Relaxed point defects in Bi2O2S (Pnnm)

Each is one defect in a periodic cell, named by the atoms that it adds and removes. Nearby atoms may have rearranged, and its site needn't be the most stable one. Unless it was free, the lattice is the bulk crystal's, which may come from another functional.

N in place of one O atom (Bi32NO31S16, charge -1), loosely relaxed in r2SCAN:
80
Lattice="-7.8404 0 7.6979 -7.8404 0 -7.6979 0 -11.9647 0" pbc="T T T"
Bi -6.225 -1.748 -5.858
Bi -9.409 -10.242 -5.775
O -7.567 -8.986 -5.768
S -5.932 -5.934 -5.774
O -8.155 -2.97 -5.755
S -9.816 -6.05 -5.724
O -5.603 -8.956 -3.851
Bi -11.336 -7.682 -3.851
Bi -8.224 -4.245 -3.88
S -11.733 -11.903 -3.85
S -7.86 -11.898 -3.792
O -9.513 -8.958 -3.846
Bi -7.454 -7.715 -3.828
Bi -4.33 -4.251 -3.849
O -10.084 -3.008 -3.847
O -6.167 -3.014 -3.848
Bi -9.383 -10.264 -1.957
Bi -13.314 -10.22 -1.956
O -12.029 -2.985 -1.955
Bi -5.465 -10.234 -1.947
O -11.482 -8.993 -1.908
O -7.556 -8.994 -1.922
O -3.627 -8.982 -1.93
S -9.748 -6.049 -1.93
S -5.872 -5.974 -1.923
O -8.126 -2.98 -1.934
O -4.201 -2.973 -1.932
Bi -10.194 -1.745 -1.913
Bi -6.287 -1.729 -1.933
Bi -2.332 -1.735 -1.908
O -13.453 -8.96 -0.004
O -9.498 -8.954 -0.002
O -5.59 -8.963 -0.003
O -1.68 -8.967 -0.004
Bi -15.297 -7.727 0.004
Bi -11.328 -7.72 0.006
Bi -7.453 -7.721 0.008
Bi -3.522 -7.704 0.007
Bi -12.237 -4.293 -0.009
Bi -8.244 -4.256 -0.012
Bi -4.321 -4.245 -0.01
Bi -0.29 -4.203 -0.013
N -14.036 -3.014 0.001
O -10.071 -3.001 0.001
O -6.165 -3.001 0.001
O -2.238 -2.982 0
S -11.863 -0.096 0.002
S -7.876 -0.038 -0.005
S -3.941 0 -0.002
S -0.064 -0.041 0.006
Bi -9.384 -10.266 1.934
Bi -13.314 -10.218 1.933
Bi -5.465 -10.236 1.925
O -11.48 -8.994 1.909
O -7.554 -8.995 1.923
O -3.63 -8.982 1.931
S -9.746 -6.052 1.921
S -5.872 -5.972 1.914
O -12.028 -2.984 1.948
O -8.125 -2.982 1.923
O -4.202 -2.972 1.921
Bi -10.192 -1.744 1.926
Bi -6.29 -1.725 1.948
Bi -2.333 -1.736 1.913
S -7.87 -11.908 3.786
O -9.511 -8.96 3.836
O -5.605 -8.958 3.843
Bi -7.455 -7.713 3.841
Bi -4.326 -4.247 3.828
O -10.082 -3.011 3.847
O -6.167 -3.013 3.846
S -11.737 -11.9 3.853
Bi -11.332 -7.681 3.863
Bi -8.22 -4.247 3.858
S -9.81 -6.059 5.724
O -8.152 -2.972 5.746
Bi -9.411 -10.244 5.751
O -7.568 -8.984 5.768
S -5.93 -5.936 5.778
Bi -6.226 -1.74 5.865

N in place of one O atom (Bi32NO31S16, charge +1), loosely relaxed in r2SCAN:
80
Lattice="-7.8404 0 7.6979 -7.8404 0 -7.6979 0 -11.9647 0" pbc="T T T"
O -7.238 -3.029 -6.602
Bi -9.398 -10.224 -5.808
O -7.531 -8.973 -5.809
Bi -5.958 -1.514 -5.527
S -7.807 -11.96 -3.865
O -5.607 -8.972 -3.867
O -9.498 -8.948 -3.893
Bi -11.43 -7.765 -3.865
Bi -7.474 -7.721 -3.857
S -3.969 -0.065 -3.861
Bi -4.357 -4.257 -3.754
O -10.088 -3.011 -3.82
O -6.157 -2.919 -3.823
Bi -8.334 -4.333 -3.661
Bi -5.539 -10.203 -1.97
O -11.47 -8.989 -1.965
O -7.538 -8.973 -1.953
S -2.085 -5.953 -1.983
S -9.713 -5.895 -2.032
S -5.983 -5.868 -1.958
Bi -13.353 -10.243 -1.911
Bi -9.42 -10.232 -1.923
O -3.669 -8.984 -1.93
O -12.116 -2.967 -1.854
O -8.133 -2.99 -1.878
O -4.244 -2.976 -1.881
Bi -2.378 -1.771 -1.858
Bi -6.309 -1.714 -1.86
Bi -10.273 -1.741 -1.839
S -11.686 -11.867 -0.065
S -15.592 -11.791 -0.085
Bi -0.64 -4.502 -0.14
S -7.814 -11.878 0.008
O -13.423 -8.957 -0.043
O -5.603 -8.966 -0.014
O -9.492 -8.938 -0.049
O -1.675 -8.937 -0.012
Bi -15.269 -7.711 -0.008
Bi -11.374 -7.709 0.048
Bi -7.479 -7.707 0.027
Bi -3.554 -7.746 -0.015
Bi -8.256 -4.244 0.044
O -2.283 -3.083 0.028
Bi -12.273 -4.3 0.119
Bi -4.395 -4.266 0.059
O -10.08 -2.986 0.057
O -6.214 -2.986 0.07
N -14.008 -2.912 0.117
S -3.871 -0.073 0.081
Bi -9.372 -10.289 1.904
Bi -13.356 -10.198 1.881
Bi -5.516 -10.248 1.879
O -11.501 -8.967 1.892
O -7.548 -8.991 1.909
O -3.636 -9.009 1.905
S -13.59 -6.119 1.875
S -9.722 -6.107 1.889
S -5.865 -6.012 1.928
S -1.926 -5.932 1.879
O -12.01 -2.978 2.017
O -8.148 -2.978 1.979
O -4.26 -2.948 1.96
Bi -10.149 -1.759 1.998
Bi -6.283 -1.727 2.021
Bi -2.519 -1.632 1.992
S -7.908 -11.883 3.782
O -9.518 -8.963 3.831
O -5.59 -8.966 3.81
Bi -11.363 -7.73 3.812
Bi -7.457 -7.713 3.818
S -3.874 -0.078 3.757
Bi -4.37 -4.251 3.938
Bi -8.224 -4.242 3.879
O -10.089 -3.015 3.887
O -6.216 -3.032 3.878
S -5.835 -6.027 5.73
Bi -9.364 -10.254 5.76
O -7.542 -8.984 5.758
O -8.195 -2.987 5.777
Bi -6.36 -1.729 5.948

N in place of one O atom (Bi32NO31S16, charge +3), loosely relaxed in r2SCAN:
80
Lattice="-7.8404 0 7.6979 -7.8404 0 -7.6979 0 -11.9647 0" pbc="T T T"
Bi -9.396 -10.202 -5.795
O -7.562 -8.955 -5.774
O -8.178 -2.883 -5.802
Bi -6.435 -1.59 -5.664
O -5.595 -8.898 -3.854
Bi -8.226 -4.208 -3.907
O -10.116 -2.981 -3.898
S -7.908 -0.068 -3.865
O -9.522 -8.969 -3.843
Bi -11.433 -7.754 -3.802
O -6.18 -2.927 -3.8
Bi -7.531 -7.771 -3.713
Bi -4.339 -4.254 -3.685
Bi -5.399 -10.262 -1.952
S -9.747 -6.017 -2.002
S -5.95 -5.926 -1.951
O -12.056 -3.06 -1.975
Bi -10.232 -1.741 -1.998
Bi -2.358 -1.682 -1.989
Bi -13.3 -10.251 -1.865
Bi -9.449 -10.275 -1.89
O -11.461 -8.991 -1.907
O -7.6 -9.008 -1.92
O -3.618 -8.958 -1.908
S -1.957 -5.882 -1.895
O -8.155 -2.961 -1.946
O -4.236 -2.89 -1.916
Bi -6.329 -1.69 -1.923
Bi -11.823 -4.62 -0.481
Bi -8.159 -4.275 -0.085
O -10.098 -3.082 -0.064
S -3.896 -11.86 -0.018
S -11.671 -11.795 0.044
O -9.515 -9.028 0.02
O -5.584 -8.971 0.013
O -1.663 -8.903 0.007
Bi -15.342 -7.771 -0.032
Bi -0.587 -4.33 -0.031
Bi -4.33 -4.222 -0.03
O -6.202 -3.006 -0.034
O -2.297 -2.974 -0.027
S -15.643 -0.017 0.02
O -13.415 -8.91 0.052
Bi -11.316 -7.778 0.059
Bi -7.445 -7.741 0.089
Bi -3.608 -7.696 0.07
S -7.997 -0.098 0.073
N -13.196 -3.618 1.138
S -1.95 -5.865 1.82
S -13.76 -5.201 1.757
O -4.242 -2.935 1.847
Bi -10.138 -1.816 1.767
Bi -9.481 -10.287 1.912
Bi -5.463 -10.257 1.913
Bi -13.325 -10.214 1.939
O -7.552 -9.049 1.946
O -3.627 -8.988 1.935
S -9.64 -6.161 1.933
S -5.801 -6.076 1.859
O -8.162 -2.98 1.861
Bi -6.312 -1.711 1.85
Bi -2.376 -1.698 1.887
O -11.466 -8.972 1.968
O -12.08 -3.163 1.967
Bi -4.351 -4.241 3.702
Bi -7.457 -7.753 3.8
Bi -8.283 -4.253 3.826
O -10.14 -2.999 3.802
O -6.192 -2.984 3.757
S -11.679 -11.818 3.896
O -9.504 -8.956 3.895
O -5.57 -8.988 3.866
Bi -11.325 -7.708 3.881
S -7.837 -0.113 3.913
S -4.027 -0.071 3.913
Bi -6.384 -1.626 5.541
S -5.86 -5.909 5.69
O -8.134 -2.951 5.726
Bi -9.451 -10.212 5.804
O -7.555 -8.973 5.817

N in place of one O atom (Bi32NO31S16, atomic moments summing to 0.7 μB), loosely relaxed in r2SCAN:
80
Lattice="-7.8404 0 7.6979 -7.8404 0 -7.6979 0 -11.9647 0" pbc="T T T"
Bi -6.227 -1.751 -5.855
Bi -9.415 -10.234 -5.782
O -7.559 -8.985 -5.769
S -9.801 -6.012 -5.755
S -5.902 -5.954 -5.789
O -8.148 -2.971 -5.76
O -5.598 -8.956 -3.854
Bi -8.218 -4.25 -3.875
Bi -4.315 -4.244 -3.857
O -6.162 -3.012 -3.857
S -11.725 -11.908 -3.844
S -7.858 -11.92 -3.804
O -9.514 -8.961 -3.849
Bi -11.354 -7.706 -3.835
Bi -7.456 -7.715 -3.818
O -10.074 -3.01 -3.846
Bi -9.383 -10.263 -1.959
O -12.029 -2.982 -1.957
Bi -13.317 -10.229 -1.948
Bi -5.466 -10.238 -1.945
O -11.486 -8.991 -1.911
O -7.554 -8.998 -1.924
O -3.628 -8.98 -1.928
S -9.736 -6.048 -1.944
S -5.852 -5.989 -1.924
O -8.113 -2.985 -1.938
O -4.196 -2.975 -1.936
Bi -10.183 -1.756 -1.914
Bi -6.278 -1.732 -1.937
Bi -2.33 -1.742 -1.923
S -3.906 -11.939 0.002
O -13.448 -8.968 -0.004
O -9.506 -8.967 0
O -5.589 -8.968 -0.003
O -1.679 -8.959 -0.003
Bi -15.295 -7.73 0.001
Bi -11.336 -7.724 0.012
Bi -7.45 -7.722 0.009
Bi -3.535 -7.708 0.009
Bi -12.22 -4.302 -0.016
Bi -8.234 -4.267 -0.019
Bi -4.313 -4.248 -0.016
Bi -0.323 -4.208 -0.013
N -14.046 -3.028 -0.009
O -10.061 -3.01 -0.005
O -6.159 -3.005 -0.003
O -2.226 -2.981 0
S -11.856 -0.086 -0.006
S -7.87 -0.038 0.002
S -0.038 -0.043 0.001
Bi -9.39 -10.256 1.919
Bi -13.331 -10.222 1.934
Bi -5.461 -10.245 1.913
O -11.484 -8.993 1.916
O -7.551 -9.005 1.926
O -3.63 -8.984 1.931
S -9.743 -6.048 1.927
S -5.857 -5.986 1.916
O -12.025 -2.99 1.934
O -8.115 -2.99 1.919
O -4.196 -2.975 1.922
Bi -10.177 -1.761 1.917
Bi -6.282 -1.737 1.936
Bi -2.33 -1.739 1.921
S -7.885 -11.96 3.807
O -9.511 -8.968 3.84
O -5.6 -8.966 3.844
Bi -7.452 -7.721 3.838
Bi -8.218 -4.262 3.846
Bi -4.31 -4.246 3.827
O -10.074 -3.015 3.838
S -11.722 -11.91 3.851
Bi -11.342 -7.695 3.855
O -6.165 -3.02 3.851
S -9.803 -6.019 5.743
O -8.15 -2.981 5.742
Bi -9.428 -10.232 5.761
O -7.561 -8.993 5.769
S -5.903 -5.965 5.773
Bi -6.232 -1.758 5.844

N in place of one O atom (Bi32NO31S16, charge +2, atomic moments summing to 0.7 μB), loosely relaxed in r2SCAN:
80
Lattice="-7.8404 0 7.6979 -7.8404 0 -7.6979 0 -11.9647 0" pbc="T T T"
O -7.042 -3.065 -6.721
Bi -9.396 -10.218 -5.835
O -7.533 -8.972 -5.815
Bi -5.923 -1.397 -5.322
O -5.605 -8.978 -3.873
O -9.501 -8.946 -3.896
Bi -11.412 -7.76 -3.885
Bi -7.453 -7.71 -3.878
S -4.008 -0.101 -3.862
S -7.823 -0.02 -3.854
Bi -4.347 -4.243 -3.764
O -10.082 -3.007 -3.818
O -6.167 -2.909 -3.79
Bi -8.33 -4.335 -3.62
Bi -5.557 -10.193 -1.957
O -11.463 -8.992 -1.974
O -7.543 -8.972 -1.96
S -9.74 -5.884 -2.018
S -5.997 -5.855 -1.956
S -2.116 -5.915 -1.976
Bi -13.356 -10.221 -1.942
Bi -9.426 -10.205 -1.939
O -3.686 -8.986 -1.932
O -12.081 -2.981 -1.869
O -8.136 -2.992 -1.852
O -4.244 -2.981 -1.871
Bi -2.361 -1.786 -1.847
Bi -10.255 -1.732 -1.848
Bi -6.302 -1.717 -1.784
Bi -0.732 -4.561 -0.171
O -9.496 -8.955 -0.05
O -13.415 -8.942 -0.065
S -11.778 -11.96 -0.05
S -7.831 -11.901 0.023
O -5.616 -8.969 -0.006
O -1.685 -8.935 -0.013
Bi -3.569 -7.755 -0.017
Bi -15.242 -7.685 -0.01
Bi -7.482 -7.698 0.028
O -2.29 -3.066 0.033
N -13.968 -3.009 0.02
Bi -11.348 -7.703 0.053
Bi -12.125 -4.332 0.084
Bi -8.237 -4.262 0.071
Bi -4.402 -4.279 0.067
O -10.084 -3.005 0.059
O -6.213 -2.996 0.086
S -3.889 -0.069 0.083
Bi -13.376 -10.17 1.826
Bi -9.364 -10.29 1.91
Bi -5.514 -10.25 1.886
O -11.498 -8.977 1.885
O -7.555 -8.995 1.912
O -3.643 -9.007 1.907
S -13.565 -6.165 1.872
S -9.722 -6.122 1.884
S -5.894 -6.006 1.921
S -1.945 -5.944 1.89
O -12.036 -2.971 1.987
O -8.143 -2.973 1.982
O -4.262 -2.956 1.973
Bi -10.16 -1.769 1.984
Bi -6.288 -1.704 2.022
Bi -2.539 -1.621 1.997
S -7.919 -11.902 3.793
O -9.521 -8.964 3.824
O -5.597 -8.946 3.811
Bi -11.393 -7.748 3.793
Bi -7.488 -7.719 3.799
S -3.888 -0.087 3.771
Bi -8.196 -4.226 3.892
Bi -4.339 -4.241 3.934
O -10.095 -3.015 3.891
O -6.204 -3.009 3.89
Bi -9.353 -10.252 5.784
O -7.542 -8.975 5.756
S -5.921 -5.913 5.794
O -8.17 -2.978 5.787
Bi -6.319 -1.683 5.865
S -7.773 -11.797 7.604
